Relaxed structures: amorphous Co52Fe28B20

A learned potential made each cell by melting and quenching, and DFT then relaxed it at 0 K.

A cell of the glass, with its volume free (20 B, 52 Co and 28 Fe atoms), relaxed in r2SCAN:
100
Lattice="10.0167 0 0 0 10.0167 0 0 0 10.0167" pbc="T T T"
Co 7.356 5.864 0.207
Co 0.057 8.48 0.456
B 3.621 6.499 0.953
Fe 5.718 7.511 0.99
Co 1.369 0.684 1.147
Fe 1.745 3.827 1.125
B 3.683 4.635 1.137
Co 8.831 0.257 1.179
Fe 9.85 5.482 1.187
Co 2.298 8.421 1.181
Co 5.611 3.759 1.281
Fe 7.377 2.218 1.426
Co 3.488 2.478 1.445
Co 6.451 9.834 1.581
Co 3.901 0.166 1.693
Co 9.811 2.659 1.661
B 5.36 1.736 1.962
B 0.772 7.257 1.954
Fe 8.305 7.617 2.008
B 6.727 5.952 2.102
Co 8.072 4.433 2.201
Co 2.281 5.9 2.316
Co 4.833 5.682 2.499
Fe 3.952 7.975 2.654
B 9.91 0.907 2.797
Co 0.257 8.975 2.955
Fe 1.814 1.841 3.141
B 6.564 1.361 3.189
Fe 3.376 3.955 3.401
Co 0.8 4.06 3.357
Co 6.283 7.614 3.448
Fe 6.169 3.489 3.55
Co 9.905 6.238 3.458
Co 7.972 9.774 3.57
Co 4.304 1.768 3.741
Fe 8.521 2.205 3.696
Fe 5.306 9.723 3.713
B 3.489 6.258 3.894
Co 1.935 7.632 3.896
B 8.836 4.261 4.043
Fe 7.302 5.651 4.072
Co 2.815 9.867 4.216
Co 8.486 7.692 4.679
Co 0.479 0.706 4.828
Co 4.877 5.388 5.041
Co 2.122 5.356 5.109
B 0.327 8.655 5.058
Fe 6.719 1.264 5.241
Fe 4.253 7.869 5.15
Fe 0.121 3.119 5.312
B 0.658 6.859 5.298
Fe 2.575 2.353 5.491
Co 4.877 3.088 5.581
Co 6.426 8.768 5.594
Fe 7.298 3.766 5.727
Fe 9.352 5.355 5.724
B 8.72 1.73 5.777
Co 4.588 0.629 5.996
Co 6.612 6.514 6.119
Co 8.641 9.697 6.069
Co 2.09 8.118 6.205
B 3.346 4.338 6.49
B 0.58 9.425 6.673
Co 9.603 7.584 6.859
Fe 2.465 0.442 7.085
Co 1.43 3.743 7.101
Co 3.749 6.452 7.123
Fe 0.312 1.417 7.225
B 8.054 1.204 7.295
Co 6.193 2.154 7.409
Fe 5.326 4.67 7.372
Co 1.391 6.114 7.448
B 7.769 8.11 7.351
Co 4.232 8.779 7.414
Co 8.788 3.231 7.549
B 9.707 5.083 7.645
Co 6.602 9.76 7.636
Co 3.858 2.641 7.768
Fe 7.655 5.363 7.87
B 4.69 0.723 8.1
Fe 6.015 7.279 8.336
Co 9.213 9.555 8.432
Fe 1.501 8.338 8.492
Fe 2.936 4.828 8.758
Co 6.44 3.638 9.139
Fe 9.287 6.771 9.055
B 0.998 0.265 9.174
Fe 2.065 2.232 9.179
Co 0.534 4.289 9.219
Fe 7.409 1.135 9.346
Co 3.665 7.61 9.333
Co 3.061 0.046 9.428
Co 9.728 1.819 9.501
Co 5.299 9.348 9.605
B 4.223 3.506 9.731
Co 7.604 8.477 9.725
Co 4.982 5.539 9.76
Co 5.109 1.681 9.871
Co 8.471 3.775 9.951
Co 1.597 6.412 10.011

A cell of the glass, with its volume free (20 B, 52 Co and 28 Fe atoms), relaxed in r2SCAN:
100
Lattice="10.0245 0 0 0 10.0245 0 0 0 10.0245" pbc="T T T"
B 2.641 8.386 0.081
Co 0.105 2.843 0.195
B 8.488 3.996 0.382
Co 4.821 8.708 0.392
Fe 5.581 0.936 0.501
Fe 3.838 6.589 0.49
Co 9.444 7.858 0.609
Fe 3.832 2.507 0.657
Co 9.94 5.456 0.71
Co 7.784 2.07 0.84
Co 2.194 4.35 0.839
Co 1.07 9.503 0.834
Fe 6.273 7.02 1.193
Co 7.496 9.27 1.302
Co 1.647 1.806 1.47
Co 4.856 4.838 1.716
Fe 1.557 7.178 1.656
Fe 7.196 4.484 1.906
Fe 3.178 9.562 1.884
Co 9.255 0.747 2.179
Co 5.647 2.59 2.343
Fe 9.541 3.686 2.315
B 1.116 5.142 2.269
Co 8.346 6.57 2.31
B 6.993 1.021 2.4
B 3.522 3.556 2.461
Co 5.398 9.679 2.652
Co 2.951 5.598 2.924
Fe 4.375 7.508 2.9
B 6.794 7.928 3.002
Co 1.306 0.092 3.217
Co 3.459 1.664 3.175
Fe 9.655 8.472 3.178
B 0.38 2.026 3.299
Co 1.778 3.61 3.5
Fe 7.9 2.437 3.636
Co 0.091 5.85 3.739
Fe 6.177 5.948 3.667
Co 7.565 9.641 3.743
B 8.184 4.806 3.757
Co 1.953 7.694 3.93
B 6.486 3.881 4
Co 4.486 3.982 4.225
Fe 5.591 1.266 4.333
B 4.227 5.971 4.509
Fe 3.339 9.697 4.495
Fe 9.333 0.805 4.7
Fe 9.813 3.57 4.821
Fe 8.073 6.953 4.849
Fe 5.774 8.477 4.806
Co 1.652 1.639 4.861
B 0.388 7.239 5.12
Co 2.374 5.402 5.281
B 8.355 9.128 5.497
Co 3.724 7.575 5.563
Fe 0.884 9.329 5.626
Co 3.749 2.003 5.684
Co 7.734 4.509 5.717
Co 6.938 0.545 6.049
Co 5.726 6.163 6.025
Fe 6.016 2.939 6.074
Co 0.076 5.549 6.268
B 0.412 1.218 6.395
Co 8.445 2.262 6.363
Fe 1.521 3.309 6.523
Co 4.597 9.924 6.467
B 2.664 9.067 6.561
Co 9.343 7.87 6.705
Co 3.808 4.008 6.758
Co 1.683 7.277 6.77
Co 6.972 8.307 6.808
B 9.451 3.855 6.976
B 5.042 7.915 7.006
Co 8.891 0.039 7.33
Co 2.284 0.87 7.281
B 1.953 5.281 7.347
Co 7.791 6.159 7.354
Co 3.775 6.173 7.558
Fe 5.995 4.639 7.861
Co 0.069 2.045 8.092
Co 6.94 1.755 8.223
Co 4.615 2.118 8.197
Co 3.489 8.439 8.264
Fe 0.993 9.054 8.391
Co 8.177 3.682 8.467
Co 5.714 9.631 8.454
Co 0.623 4.46 8.593
Fe 9.711 6.617 8.584
Co 5.727 7.072 8.701
Co 2.348 2.782 8.823
Fe 7.852 8.33 8.996
Co 3.949 4.521 9.219
Fe 1.907 6.501 9.223
B 1.286 1.105 9.449
B 7.28 0.282 9.538
Co 3.172 0.434 9.631
Fe 9.261 0.442 9.737
Co 7.68 5.76 9.762
Fe 6.085 3.374 9.942
B 5.669 5.44 9.945

A cell of the glass, with its volume free (20 B, 52 Co and 28 Fe atoms), relaxed in r2SCAN:
100
Lattice="10.0247 0 0 0 10.0247 0 0 0 10.0247" pbc="T T T"
Co 3.239 6.017 0.021
Co 1.869 3.178 0.105
Co 7.479 8.886 0.213
B 7.306 6.723 0.609
Co 5.195 0.142 0.772
Fe 5.738 2.542 0.752
Co 3.182 8.763 0.817
Co 7.53 4.392 0.906
Fe 5.387 5.424 1.246
B 8.717 0.265 1.304
Fe 0.879 9.349 1.313
Co 9.277 6.002 1.383
Co 2.966 1.243 1.54
Co 0.345 1.569 1.501
Co 3.75 3.628 1.552
Fe 9.869 3.845 1.6
Co 8.053 2.239 1.816
Fe 1.307 7.09 1.755
B 1.769 2.824 2.085
Fe 8.764 8.206 2.065
Fe 3.761 6.989 2.24
Fe 6.063 7.956 2.189
Co 1.845 4.899 2.295
Co 6.897 0.081 2.419
Co 7.432 6.041 2.805
Co 5.987 3.823 2.851
B 2.397 8.54 2.893
Fe 4.86 1.582 2.987
B 5.515 6.17 3.225
Co 4.199 9.407 3.165
Co 1.756 0.467 3.365
Co 9.147 0.475 3.405
Co 3.987 4.97 3.546
Fe 8.161 3.92 3.63
Fe 0.404 2.87 3.717
Co 2.826 2.919 3.727
Fe 9.955 5.826 3.761
Fe 0.515 8.377 3.873
Co 6.993 1.842 3.973
Co 2.268 6.684 4.173
Fe 7.722 8.116 4.222
B 1.912 4.602 4.326
B 6.07 9.819 4.289
Co 4.573 7.323 4.615
Co 5.037 3.072 4.916
Co 6.128 5.271 4.946
B 8.081 5.826 4.857
B 8.825 2.227 4.965
Co 3.271 1.138 5.084
B 9.258 9.204 5.087
B 4.553 9.48 5.186
Fe 0.507 0.875 5.353
Fe 2.46 8.949 5.428
Fe 7.871 0.458 5.673
Co 9.24 4.155 5.679
Fe 3.55 4.729 5.804
B 1.188 7.342 5.822
Co 5.614 1.148 6.048
Fe 1.552 2.977 5.964
Co 1.199 5.364 5.987
B 7.194 6.956 6.014
Co 7.178 2.967 6.102
Co 6.2 8.769 6.164
Fe 9.293 6.671 6.37
B 8.199 8.432 6.351
B 4.281 8.226 6.464
Co 2.984 6.774 6.66
B 2.07 0.646 6.782
Co 5.398 6.558 6.9
Fe 0.232 9.043 6.896
Co 3.567 2.455 7.045
Co 7.522 5.162 6.988
Co 5.35 4.079 7.145
Co 3.93 0.004 7.204
Co 9.174 1.962 7.193
B 7.186 1.37 7.539
Co 0.044 4.223 7.829
Co 8.085 9.635 7.937
Co 2.364 4.515 7.997
Co 1.07 6.881 7.973
B 4.1 5.596 8.066
Co 1.327 1.934 8.152
Co 7.294 7.432 8.225
Co 5.445 1.894 8.387
Co 7.3 3.363 8.59
Fe 3.602 7.964 8.557
Fe 5.779 9.528 8.58
Fe 1.731 9.416 8.683
Co 6.073 5.471 9.03
Fe 8.618 5.558 9.089
Fe 3.507 1.061 9.279
Co 4.267 3.809 9.277
Fe 9.674 0.437 9.354
Co 9.35 2.865 9.587
Co 9.629 7.874 9.682
Co 7.439 1.192 9.756
B 1.751 7.636 9.811
Fe 0.964 5.425 9.851
B 1.555 1.038 10.011
Co 5.396 7.575 9.992

A cell of the glass, with its volume free (20 B, 52 Co and 28 Fe atoms), relaxed in r2SCAN:
100
Lattice="10.025 0 0 0 10.025 0 0 0 10.025" pbc="T T T"
Co 5.154 1.959 0.2
Co 5.051 4.676 0.169
B 3.178 9.134 0.156
Fe 9.664 8.51 0.252
Co 7.715 4.99 0.722
Co 7.293 9.065 0.7
Fe 9.045 3.005 0.821
Fe 3.699 7.154 0.822
Co 7.324 1.329 0.862
Co 0.95 6.585 0.962
Co 6.039 6.907 1.091
Co 0.099 0.893 1.188
Fe 3.033 1.013 1.315
Fe 2.683 5.023 1.477
Co 1.517 2.956 1.63
Fe 8.387 7.068 1.643
Fe 4.851 9.216 1.599
Co 1.693 8.938 1.664
Fe 6.328 3.389 1.856
Co 3.996 3.194 1.958
B 4.948 5.421 1.973
B 7.191 0.103 2.473
B 0.32 7.585 2.54
Co 5.496 1.142 2.691
B 8.17 3.963 2.705
Co 9.721 5.275 2.677
Co 9.132 9.371 2.684
Co 8.218 1.801 2.961
Co 2.358 6.968 3.025
Co 6.887 5.574 3.058
Co 6.843 8.309 3.101
Fe 1.424 0.898 3.157
Fe 0.01 2.981 3.385
Fe 4.679 7.159 3.352
Co 3.452 9.575 3.489
B 5.004 2.754 3.687
Co 1.939 4.596 3.652
Fe 4.533 4.771 3.816
Co 3.014 2.444 4.014
Fe 8.888 7.202 4.006
Co 1.075 8.703 4.105
Co 6.859 3.208 4.259
Co 7.199 0.441 4.575
B 3.017 6.11 4.715
Fe 9.814 0.596 4.834
B 0.35 4.494 4.803
Fe 4.842 1.056 5.035
Co 8.439 4.95 4.994
Co 6.811 6.861 5.043
Co 5.418 8.718 5.066
B 6.288 4.936 5.189
Fe 0.869 6.529 5.218
B 7.757 8.627 5.192
Co 2.315 0.462 5.426
Fe 3.081 8.167 5.418
B 9.542 8.567 5.362
Co 1.105 2.676 5.491
Co 8.675 2.403 5.719
Fe 4.887 3.409 5.71
Co 2.762 4.359 5.789
Co 4.651 6.119 5.888
B 6.382 0.501 6.501
Co 0.974 8.697 6.712
Co 0.123 4.873 6.761
Fe 8.81 7.142 6.751
Fe 8.445 9.886 6.759
Fe 7.143 3.725 6.878
Co 3.093 2.094 6.957
Fe 2.569 6.326 7.016
B 4.545 7.819 6.999
Co 4.476 9.856 7.019
Co 6.704 5.919 7.104
Fe 6.566 8.357 7.149
Co 0.627 1.122 7.191
B 2.45 0.019 7.391
B 7.578 1.731 7.412
Co 5.425 2.067 7.493
Co 1.82 3.838 7.867
Fe 4.456 4.277 7.911
Fe 9.388 2.924 8.047
B 9.666 8.932 8.178
Co 3.025 8.257 8.288
Co 8.586 5.112 8.442
Co 0.588 6.935 8.485
Co 6.575 0.42 8.637
Co 4.941 6.519 8.561
B 7.978 8.934 8.698
Co 3.673 0.731 9.01
B 6.576 5.074 8.959
Fe 8.927 0.783 9.129
Fe 1.318 9.759 9.147
Co 7.083 3.005 9.197
Co 2.673 5.704 9.246
Co 7.477 7.058 9.191
Fe 5.261 8.691 9.299
Co 1.173 2.041 9.423
Co 3.156 3.19 9.703
Co 0.605 4.498 9.8
B 1.898 7.868 9.908
B 9.298 6.193 9.968
